Relaxed structures from a DFT study of an O vacancy in amorphous In-Zn oxide (In:Zn = 1:3)

They can include metastable forms and reference structures, such as a clean host or a free molecule. Learned potentials proposed many of the starting structures, and made any amorphous part.

A periodic cell (In18O80Zn54, charge +2), relaxed in HSE06:
152
Lattice="12.3941 0 0 0 12.3941 0 0 0 12.3941" pbc="T T T"
Zn 8.063 9.885 0.045
O 7.669 11.849 0.009
O 2.86 6.747 0.088
Zn 10.471 7.409 0.441
O 9.93 9.245 0.442
Zn 8.974 0.767 0.491
Zn 1.407 8.237 0.47
O 8.802 2.861 0.721
Zn 8.912 4.838 0.724
Zn 1.407 11.907 0.801
O 0.376 1.349 0.94
O 0.729 4.718 0.873
O 11.922 11.107 0.987
O 5.865 1.751 1.117
O 6.954 5.031 1.25
O 4.819 11.082 1.196
Zn 6.293 12.215 1.443
O 3.216 3.816 1.533
O 12.169 7.742 1.512
O 7.129 9.001 1.468
In 6.586 7.059 1.575
O 10.133 5.893 1.684
In 1.267 2.942 1.964
Zn 7.125 3.101 1.963
Zn 3.18 6.738 2.046
O 2.597 8.66 1.976
Zn 4.328 2.32 2.111
O 9.883 0.797 2.227
In 11.277 9.563 2.222
Zn 11.739 0.241 2.319
Zn 10.134 2.734 2.384
In 12.259 5.773 2.437
Zn 3.599 10.321 2.417
O 1.99 11.407 2.518
O 11.868 3.434 2.948
O 4.965 6.654 2.919
Zn 8.075 9.17 3.087
O 2.633 1.835 3.205
O 6.999 0.091 3.289
O 8.697 3.628 3.374
O 1.746 6.253 3.353
O 7.898 7.145 3.376
O 9.692 10.255 3.416
O 5.711 3.018 3.464
Zn 8.909 12.176 3.55
Zn 5.23 4.864 3.598
In 9.239 5.624 3.66
Zn 1.679 8.346 3.653
Zn 1.904 0.178 4.013
O 12.289 9.028 4.06
O 4.645 9.937 4.087
O 12.191 0.111 4.21
O 11.209 5.761 4.289
Zn 4.824 7.987 4.447
Zn 6.123 11.102 4.373
Zn 6.478 1.552 4.615
Zn 3.152 3.054 4.576
Zn 11.911 3.873 4.873
O 7.456 9.709 4.889
Zn 0.241 10.691 5.003
Zn 11.511 7.521 5.14
O 4.13 4.667 5.164
O 2.934 8.073 5.162
Zn 8.681 3.336 5.318
O 1.423 3.911 5.358
In 2.345 5.902 5.388
Zn 7.713 7.296 5.35
O 2.073 11.222 5.526
O 9.165 12.305 5.522
In 9.467 10.101 5.626
O 8.302 5.381 5.711
Zn 3.514 9.947 5.736
O 10.528 2.826 5.787
O 9.683 7.991 5.761
O 6.164 0.037 5.912
In 11.101 0.694 6.016
O 3.691 1.973 6.119
O 5.954 7.64 6.081
O 7.117 2.658 6.152
O 0.537 6.841 6.249
Zn 5.209 3.421 6.526
O 11.295 10.791 6.462
Zn 6.505 9.47 6.696
O 0.664 0.968 6.936
In 1.805 2.664 7.043
Zn 7.802 12.025 6.983
O 4.868 10.439 7.175
In 4.631 0.385 7.265
O 3.118 6.393 7.354
Zn 1.741 7.919 7.4
Zn 1.719 11.577 7.395
Zn 5.055 6.606 7.509
O 8.235 10.099 7.462
Zn 9.707 7.454 7.597
Zn 12.111 5.747 7.665
Zn 10.534 3.162 7.781
In 7.946 5.098 7.756
O 0.051 3.8 7.911
O 5.859 4.83 7.881
O 10.592 1.149 8.114
Zn 7.351 2.035 8.127
O 10.227 5.576 8.091
O 2.348 9.534 8.156
O 5.45 2.046 8.251
Zn 11.38 10.293 8.346
O 3.048 0.093 8.523
O 2.927 3.542 8.507
O 8.715 3.33 8.672
Zn 4.253 9.452 8.703
Zn 12.339 0.719 8.812
O 8.128 6.942 8.838
O 10.639 8.575 8.842
O 7.761 0.237 8.879
O 0.835 6.883 8.912
O 0.496 11.27 8.945
In 2.368 5.464 9.05
O 5.167 7.788 9.115
Zn 8.951 9.731 9.28
Zn 9.609 0.245 9.537
In 4.866 3.623 9.47
Zn 0.288 3.372 9.758
Zn 9.655 6.092 9.946
Zn 6.908 7.898 10.024
O 10.325 10.922 10.048
Zn 12.048 7.843 10.059
In 1.817 10.224 10.14
In 2.87 1.032 10.339
O 0.788 1.58 10.299
O 4.039 5.394 10.423
O 7.467 9.712 10.523
Zn 6.885 11.718 10.476
O 1.303 4.722 10.676
O 3.736 9.46 10.723
O 5.122 0.095 10.766
In 8.965 3.096 10.837
O 6.572 3.296 10.792
O 11.103 3.526 10.988
In 4.26 7.434 11.066
O 9.876 1.2 11.203
O 3.764 2.682 11.164
O 8.587 5.13 11.219
O 11.038 6.628 11.181
O 0.492 9.124 11.315
O 2.347 11.759 11.522
Zn 5.553 1.803 11.641
Zn 6.626 5.061 11.627
Zn 11.733 1.761 11.737
Zn 12.035 5.074 11.726
Zn 11.165 10.356 11.694
O 6.175 6.986 11.777
Zn 4.273 11.053 11.827
In 2.812 4.569 12.07

A periodic cell (In18O80Zn54), relaxed in r2SCAN:
152
Lattice="12.3941 0 0 0 12.3941 0 0 0 12.3941" pbc="T T T"
Zn 8.133 9.91 0.011
O 7.758 11.842 0.348
Zn 10.509 7.448 0.398
O 10.011 9.316 0.404
Zn 9.222 0.678 0.463
Zn 1.332 8.412 0.496
O 8.884 2.747 0.628
Zn 9.002 4.762 0.661
O 0.84 4.61 0.908
Zn 1.605 11.993 1.019
O 0.477 1.323 1.174
O 5.807 1.942 1.196
O 7.093 5.059 1.212
O 4.904 11.045 1.219
O 12.229 11.002 1.294
O 3.936 4.659 1.371
O 7.228 8.983 1.409
Zn 4.029 2.674 1.489
In 6.591 7.075 1.522
O 12.155 7.722 1.525
Zn 6.212 12.372 1.494
O 10.171 5.878 1.625
Zn 3.147 6.84 1.891
Zn 7.144 3.184 2.037
O 2.501 8.847 2.005
In 1.346 2.901 2.195
O 10.019 0.777 2.283
Zn 10.234 2.695 2.303
In 11.238 9.509 2.303
In 12.273 5.753 2.438
Zn 11.852 0.164 2.504
Zn 3.587 10.453 2.47
O 2.449 12.02 2.72
O 4.921 6.879 2.783
O 11.858 3.508 2.974
Zn 4.818 4.916 3.098
Zn 8.001 9.206 3.097
O 6.966 0.19 3.291
O 8.8 3.582 3.294
O 1.747 6.326 3.292
O 7.887 7.171 3.38
O 9.64 10.274 3.431
Zn 8.866 12.202 3.455
O 5.931 3.385 3.643
In 9.197 5.608 3.579
Zn 1.657 8.357 3.691
O 12.248 8.988 4.136
O 4.577 9.933 4.101
Zn 3.013 3.157 4.298
O 11.147 5.794 4.306
Zn 5.976 11.191 4.287
O 12.264 0.09 4.388
Zn 6.074 1.636 4.409
Zn 4.81 7.988 4.37
Zn 2.018 0.232 4.475
O 7.362 9.879 4.831
Zn 11.86 3.964 4.92
O 4.082 4.73 4.925
Zn 0.143 10.623 5.139
Zn 8.795 3.151 5.212
Zn 11.407 7.526 5.246
O 2.943 8.038 5.173
O 1.368 3.999 5.311
O 2.94 1.634 5.437
In 2.311 5.935 5.368
Zn 7.724 7.209 5.361
O 9.169 12.382 5.428
Zn 6.009 4.133 5.629
O 8.051 5.2 5.626
In 9.333 10.159 5.642
O 5.665 0.188 5.654
O 1.963 11.01 5.684
O 9.572 7.96 5.781
Zn 3.493 9.887 5.772
O 7.221 2.44 5.949
O 10.593 2.818 5.871
O 5.935 7.604 5.979
In 11.092 0.662 6.153
Zn 7.561 0.492 6.333
O 0.514 6.914 6.301
O 11.146 10.781 6.537
Zn 6.46 9.441 6.574
In 1.753 2.6 6.919
O 0.639 0.858 7.084
O 4.872 10.336 7.176
O 3.091 6.248 7.356
Zn 4.996 6.653 7.433
O 8.191 9.584 7.434
O 5.947 4.897 7.55
Zn 1.772 7.876 7.5
Zn 1.748 11.504 7.53
In 4.958 0.081 7.644
In 8.065 5.091 7.77
Zn 11.855 6.237 7.814
Zn 9.3 8.018 7.797
Zn 10.564 3.273 7.851
O 0.237 3.874 7.953
O 7.156 12.188 8.125
O 10.223 5.292 8.177
O 2.361 9.497 8.241
O 10.591 1.245 8.305
O 5.474 1.924 8.426
Zn 11.241 10.099 8.405
O 2.941 3.229 8.544
O 8.585 3.249 8.644
O 11.047 8.153 8.562
Zn 7.348 1.726 8.7
O 3.142 12.301 8.696
Zn 4.258 9.446 8.758
Zn 12.344 0.622 8.92
In 2.128 5.165 8.912
O 0.96 6.867 9.044
O 8.141 6.924 8.965
Zn 8.138 10.677 9.001
O 0.375 11.151 9.008
In 4.932 3.785 9.062
O 5.211 7.771 9.059
Zn 0.141 3.2 9.733
O 9.947 10.721 9.716
Zn 9.87 0.236 9.841
Zn 9.697 6.107 9.953
Zn 6.922 8.061 10.044
Zn 12.149 7.819 10.19
In 1.824 10.282 10.213
O 0.873 1.509 10.344
O 3.893 5.334 10.254
In 2.956 1.092 10.434
O 8.184 1.096 10.438
O 7.214 9.931 10.6
O 6.3 3.514 10.694
O 1.181 4.544 10.678
O 3.769 9.485 10.727
In 8.885 3.043 10.799
O 5.084 0.264 10.94
In 4.181 7.371 10.929
Zn 6.904 12.009 10.973
O 11.046 3.195 11.084
O 8.597 5.078 11.181
O 11.102 6.503 11.219
O 0.384 9.248 11.361
Zn 6.602 5.147 11.61
O 2.377 11.764 11.649
O 10.704 0.15 11.652
Zn 5.509 2.057 11.661
O 6.122 7.033 11.726
Zn 11.983 4.852 11.786
Zn 11.207 10.633 11.829
Zn 11.998 1.562 11.89
O 3.48 2.58 11.855
Zn 4.294 11.03 11.868
In 2.732 4.682 12.047
O 2.687 6.923 12.342

A periodic cell (In18O80Zn54), relaxed in HSE06:
152
Lattice="12.3941 0 0 0 12.3941 0 0 0 12.3941" pbc="T T T"
Zn 8.133 9.907 0.018
Zn 10.522 7.45 0.396
O 10.022 9.318 0.411
O 7.769 11.838 0.353
Zn 9.23 0.679 0.464
Zn 1.332 8.401 0.497
O 8.94 2.753 0.605
Zn 8.993 4.758 0.65
O 0.839 4.623 0.9
Zn 1.595 11.989 1.043
O 0.474 1.325 1.175
O 5.818 1.948 1.19
O 7.093 5.062 1.198
O 4.922 11.032 1.227
O 12.218 11.005 1.315
O 3.937 4.64 1.361
O 7.258 8.943 1.407
Zn 4.029 2.662 1.471
In 6.583 7.064 1.515
O 12.151 7.726 1.537
Zn 6.219 12.374 1.494
O 10.17 5.873 1.611
Zn 3.14 6.858 1.894
O 2.497 8.853 2.003
Zn 7.111 3.212 2.057
In 1.327 2.915 2.177
O 10.003 0.778 2.296
Zn 10.217 2.699 2.296
In 11.236 9.511 2.307
In 12.274 5.755 2.429
Zn 11.836 0.178 2.511
Zn 3.602 10.454 2.48
O 2.461 12.017 2.729
O 4.922 6.884 2.768
O 11.849 3.518 2.955
Zn 4.789 4.925 3.098
Zn 8.012 9.179 3.105
O 6.958 0.187 3.299
O 8.784 3.6 3.285
O 1.736 6.327 3.289
O 7.883 7.143 3.379
O 9.642 10.259 3.435
Zn 8.861 12.195 3.473
In 9.208 5.61 3.552
O 5.895 3.385 3.657
Zn 1.647 8.356 3.684
O 12.245 9.001 4.13
O 4.583 9.932 4.114
Zn 2.99 3.18 4.309
O 11.139 5.801 4.28
Zn 5.98 11.193 4.314
O 12.253 0.094 4.396
Zn 6.085 1.628 4.419
Zn 4.801 7.984 4.369
Zn 2.014 0.231 4.482
O 7.368 9.877 4.827
Zn 11.849 3.961 4.9
O 4.061 4.756 4.921
Zn 0.139 10.632 5.144
Zn 8.789 3.174 5.211
Zn 11.402 7.531 5.23
O 2.935 8.04 5.162
O 1.349 4.024 5.317
O 2.91 1.655 5.432
In 2.297 5.949 5.369
Zn 7.729 7.186 5.358
O 9.168 12.373 5.446
Zn 6.003 4.134 5.632
O 8.058 5.192 5.647
In 9.328 10.155 5.643
O 5.669 0.186 5.681
O 1.958 11.011 5.701
O 9.568 7.963 5.775
Zn 3.49 9.892 5.769
O 7.22 2.44 5.941
O 10.588 2.807 5.857
O 5.939 7.596 5.97
In 11.09 0.658 6.159
O 0.501 6.917 6.294
Zn 7.566 0.505 6.359
O 11.134 10.782 6.53
Zn 6.456 9.43 6.563
In 1.73 2.618 6.905
O 0.639 0.868 7.079
O 4.875 10.333 7.185
O 3.086 6.282 7.348
Zn 4.999 6.654 7.432
O 8.187 9.579 7.424
Zn 1.755 7.88 7.498
Zn 1.764 11.517 7.544
O 5.947 4.894 7.554
In 4.976 0.072 7.662
Zn 10.58 3.27 7.841
In 8.06 5.077 7.781
Zn 11.853 6.228 7.809
Zn 9.301 8.012 7.791
O 0.21 3.852 7.956
O 10.209 5.298 8.165
O 7.158 12.209 8.156
O 10.606 1.24 8.311
O 2.353 9.491 8.258
O 5.448 1.917 8.446
Zn 11.239 10.117 8.403
O 2.939 3.314 8.461
O 11.044 8.168 8.555
O 8.59 3.25 8.655
O 3.167 12.299 8.714
Zn 7.317 1.75 8.758
Zn 4.247 9.436 8.759
Zn 12.361 0.62 8.913
In 2.149 5.204 8.911
In 4.909 3.785 9.042
O 0.943 6.859 9.035
O 8.136 6.915 8.955
Zn 8.135 10.664 8.989
O 0.388 11.149 9.017
O 5.205 7.77 9.066
Zn 0.225 3.191 9.738
O 9.936 10.735 9.698
Zn 9.863 0.239 9.841
Zn 9.692 6.098 9.942
Zn 6.917 8.056 10.04
Zn 12.132 7.822 10.177
In 1.821 10.266 10.218
O 0.914 1.49 10.338
O 3.889 5.346 10.252
In 2.976 1.028 10.481
O 8.195 1.119 10.466
O 7.22 9.928 10.598
O 6.248 3.527 10.667
O 1.215 4.562 10.674
O 3.758 9.464 10.735
In 8.966 3.037 10.791
In 4.19 7.367 10.934
O 5.091 0.249 10.972
Zn 6.917 12.005 10.982
O 11.093 3.196 11.063
O 8.601 5.049 11.164
O 11.093 6.506 11.211
O 0.391 9.238 11.357
O 10.713 0.15 11.649
Zn 6.612 5.136 11.592
Zn 5.511 2.065 11.654
O 6.119 7.025 11.725
O 2.376 11.725 11.669
O 3.472 2.564 11.845
Zn 12.004 4.865 11.762
Zn 12.021 1.549 11.872
Zn 11.216 10.637 11.852
Zn 4.299 10.995 11.885
In 2.747 4.684 12.046
O 2.702 6.92 12.343

A periodic cell (In18O80Zn54), relaxed in r2SCAN:
152
Lattice="12.3941 0 0 0 12.3941 0 0 0 12.3941" pbc="T T T"
Zn 8.095 9.884 0.009
Zn 9.245 0.697 0.328
Zn 10.53 7.413 0.395
O 10.05 9.274 0.387
Zn 1.341 8.387 0.491
Zn 8.959 4.781 0.65
O 8.768 2.785 0.702
O 0.851 4.595 0.938
O 8.219 11.591 0.926
Zn 1.589 12.011 0.957
O 0.579 1.36 1.177
O 7.049 5.037 1.237
O 4.782 11.41 1.202
O 5.739 1.738 1.347
O 3.841 4.902 1.372
O 7.065 8.99 1.406
Zn 6.535 12.244 1.354
O 12.184 7.688 1.525
O 0.026 11.026 1.53
O 10.172 5.855 1.616
In 6.507 7.045 1.561
Zn 4.13 0.876 1.915
Zn 3.168 6.741 1.868
Zn 7.133 3.144 2.029
O 2.529 8.85 2.019
O 10.103 0.848 2.245
In 1.447 2.936 2.249
In 11.29 9.503 2.24
Zn 10.235 2.744 2.294
Zn 3.637 10.376 2.412
Zn 11.89 0.246 2.525
In 12.279 5.731 2.459
O 2.712 12.284 2.693
O 4.92 6.821 2.889
O 11.881 3.524 2.985
Zn 4.749 4.713 3.008
Zn 8.009 9.203 3.013
Zn 8.894 12.064 3.146
O 6.995 0.127 3.296
O 8.826 3.602 3.338
O 1.737 6.319 3.344
O 7.917 7.196 3.351
O 9.673 10.191 3.388
In 9.203 5.625 3.577
O 6.012 3.352 3.679
Zn 1.679 8.319 3.707
O 12.268 8.979 4.132
O 4.575 9.939 4.072
Zn 6.024 11.132 4.226
O 11.147 5.788 4.329
O 12.368 0.134 4.406
Zn 6.369 1.612 4.415
Zn 3.01 3.06 4.399
Zn 4.806 7.958 4.409
Zn 2.019 0.283 4.529
O 7.382 9.813 4.828
Zn 11.892 3.944 4.915
O 4.097 4.655 4.917
Zn 0.179 10.626 5.089
Zn 8.862 3.159 5.208
Zn 11.439 7.517 5.248
O 2.952 8.035 5.228
Zn 7.706 7.286 5.32
O 9.186 12.317 5.342
O 1.395 3.906 5.409
In 2.337 5.878 5.378
Zn 6.042 4.233 5.56
O 8.003 5.257 5.607
In 9.402 10.112 5.56
O 5.85 0.151 5.667
O 3.116 1.525 5.707
O 2.014 11.029 5.651
O 9.587 7.956 5.811
Zn 3.524 9.862 5.802
O 10.628 2.812 5.9
O 7.283 2.5 6
O 5.933 7.629 6.041
In 11.061 0.643 6.143
O 0.544 6.892 6.305
Zn 7.63 12.327 6.434
O 11.19 10.763 6.507
Zn 6.447 9.473 6.61
In 1.687 2.562 7.044
O 0.587 0.82 7.09
In 4.468 0.436 7.166
O 4.879 10.472 7.158
O 3.103 6.166 7.365
O 8.201 9.716 7.434
Zn 5.001 6.614 7.474
Zn 1.842 7.842 7.498
Zn 1.668 11.426 7.522
O 5.964 4.846 7.587
In 8.094 5.169 7.728
Zn 11.862 6.285 7.823
Zn 9.281 8.097 7.812
Zn 7.435 2.023 7.873
Zn 10.591 3.285 7.873
O 0.255 3.858 8.032
O 10.252 5.291 8.167
O 2.396 9.496 8.236
O 10.545 1.254 8.299
O 5.569 1.792 8.414
Zn 11.261 10.07 8.368
O 7.648 12.368 8.354
O 3.037 0.016 8.586
O 2.992 3.137 8.606
O 11.046 8.139 8.575
O 8.575 3.321 8.654
Zn 4.322 9.534 8.742
Zn 12.258 0.57 8.948
O 8.16 6.931 8.931
In 2.133 5.118 8.952
O 1 6.865 9.044
O 0.376 11.114 9.016
In 4.973 3.718 9.11
O 5.177 7.783 9.055
Zn 8.148 10.536 9.194
O 10.021 10.701 9.742
Zn 9.719 0.255 9.796
Zn 0.036 3.214 9.82
Zn 6.531 0.572 9.889
Zn 9.694 6.069 9.954
Zn 6.901 7.91 10.101
Zn 12.181 7.774 10.209
In 1.83 10.256 10.236
O 0.797 1.505 10.321
O 3.907 5.292 10.255
In 2.882 1.158 10.365
O 1.157 4.539 10.704
O 3.826 9.546 10.709
O 7.289 9.689 10.657
O 8.225 1.048 10.813
In 8.734 3.04 10.811
O 6.243 3.422 10.798
O 4.978 0.423 10.932
In 4.131 7.37 10.903
O 10.96 3.191 11.164
O 8.519 5.092 11.165
O 11.101 6.466 11.211
O 0.364 9.246 11.359
Zn 11.013 10.537 11.547
O 10.771 0.104 11.592
O 2.397 11.78 11.617
Zn 6.514 5.107 11.66
Zn 4.378 11.123 11.748
O 3.332 2.572 11.827
Zn 11.968 4.822 11.848
O 6.039 6.975 11.751
Zn 11.995 1.536 11.931
Zn 5.239 2.2 11.953
In 2.731 4.612 12.076
O 2.625 6.978 12.275

A periodic cell (In18O80Zn54), relaxed in HSE06:
152
Lattice="12.3941 0 0 0 12.3941 0 0 0 12.3941" pbc="T T T"
Zn 8.094 9.878 0.018
Zn 9.243 0.693 0.333
Zn 10.548 7.419 0.392
O 10.062 9.279 0.392
Zn 1.346 8.377 0.493
Zn 8.947 4.785 0.644
O 8.783 2.795 0.703
O 0.85 4.599 0.937
O 8.204 11.595 0.917
Zn 1.579 12.008 0.971
O 0.579 1.365 1.176
O 7.045 5.045 1.231
O 4.783 11.4 1.204
O 5.73 1.74 1.345
O 3.832 4.884 1.366
O 7.091 8.958 1.414
Zn 6.528 12.25 1.369
O 12.183 7.691 1.537
O 0.016 11.031 1.545
O 10.175 5.853 1.601
In 6.5 7.038 1.555
Zn 4.128 0.865 1.915
Zn 3.163 6.725 1.866
Zn 7.123 3.155 2.032
O 2.526 8.852 2.019
In 1.43 2.942 2.245
In 11.293 9.508 2.239
O 10.093 0.847 2.257
Zn 10.217 2.743 2.302
Zn 3.647 10.367 2.421
Zn 11.883 0.255 2.529
In 12.282 5.731 2.451
O 2.713 12.278 2.697
O 4.921 6.823 2.871
O 11.873 3.532 2.974
Zn 4.745 4.715 3.006
Zn 8.02 9.172 3.029
Zn 8.89 12.052 3.152
O 6.991 0.124 3.306
O 8.82 3.624 3.342
O 1.729 6.311 3.347
O 7.915 7.168 3.359
O 9.678 10.178 3.39
In 9.221 5.629 3.549
O 6.003 3.346 3.688
Zn 1.674 8.31 3.699
O 12.269 8.989 4.124
O 4.585 9.934 4.076
O 11.145 5.796 4.306
Zn 6.03 11.132 4.257
O 12.36 0.14 4.412
Zn 6.39 1.609 4.431
Zn 3 3.07 4.416
Zn 4.802 7.948 4.406
Zn 2.013 0.28 4.537
O 7.39 9.815 4.83
Zn 11.892 3.94 4.902
O 4.088 4.667 4.911
Zn 0.173 10.633 5.092
Zn 8.856 3.202 5.221
Zn 11.44 7.523 5.229
O 2.951 8.03 5.219
Zn 7.717 7.256 5.324
O 1.388 3.916 5.423
In 2.33 5.882 5.378
O 9.19 12.302 5.362
Zn 6.038 4.228 5.568
O 8.015 5.244 5.635
In 9.401 10.108 5.56
O 5.855 0.152 5.693
O 3.112 1.528 5.715
O 2.009 11.026 5.658
O 9.587 7.962 5.808
Zn 3.524 9.864 5.791
O 10.626 2.807 5.889
O 7.289 2.498 6.007
O 5.941 7.613 6.033
In 11.059 0.644 6.145
O 0.537 6.893 6.295
O 11.183 10.762 6.502
Zn 7.637 12.313 6.457
Zn 6.447 9.454 6.607
In 1.677 2.569 7.042
O 0.587 0.829 7.078
In 4.468 0.463 7.165
O 4.877 10.456 7.155
O 3.098 6.18 7.356
O 8.201 9.718 7.429
Zn 5.001 6.611 7.477
Zn 1.837 7.838 7.494
Zn 1.683 11.431 7.53
O 5.964 4.841 7.602
In 8.089 5.162 7.746
Zn 11.857 6.293 7.818
Zn 9.283 8.093 7.808
Zn 7.429 2.04 7.883
Zn 10.606 3.289 7.86
O 0.241 3.836 8.04
O 10.246 5.299 8.16
O 10.559 1.25 8.297
O 2.385 9.491 8.25
O 5.562 1.802 8.418
Zn 11.264 10.086 8.366
O 7.65 12.383 8.372
O 2.994 3.196 8.548
O 3.048 0.044 8.578
O 11.045 8.154 8.571
O 8.583 3.328 8.662
Zn 4.309 9.524 8.738
Zn 12.273 0.569 8.935
In 2.142 5.136 8.948
O 8.157 6.926 8.923
O 0.991 6.855 9.032
O 0.39 11.114 9.021
In 4.955 3.721 9.11
O 5.169 7.779 9.062
Zn 8.155 10.533 9.193
O 10.023 10.718 9.737
Zn 9.707 0.268 9.788
Zn 0.091 3.208 9.835
Zn 6.53 0.601 9.902
Zn 9.693 6.064 9.947
Zn 6.895 7.907 10.099
Zn 12.175 7.771 10.197
In 1.825 10.24 10.24
O 0.816 1.49 10.318
O 3.898 5.305 10.25
In 2.886 1.113 10.389
O 1.175 4.56 10.702
O 3.813 9.533 10.712
O 7.307 9.677 10.655
O 8.228 1.081 10.812
In 8.782 3.045 10.81
O 6.209 3.43 10.787
O 4.973 0.411 10.937
In 4.136 7.368 10.908
O 10.98 3.198 11.155
O 8.52 5.077 11.156
O 11.096 6.471 11.205
O 0.374 9.233 11.353
Zn 10.999 10.544 11.541
O 10.764 0.112 11.591
O 2.39 11.757 11.623
Zn 6.519 5.101 11.654
O 3.327 2.579 11.78
Zn 11.979 4.833 11.836
O 6.031 6.969 11.752
Zn 4.376 11.108 11.752
Zn 12.003 1.527 11.919
Zn 5.226 2.204 11.951
In 2.737 4.61 12.069
O 2.639 6.977 12.276
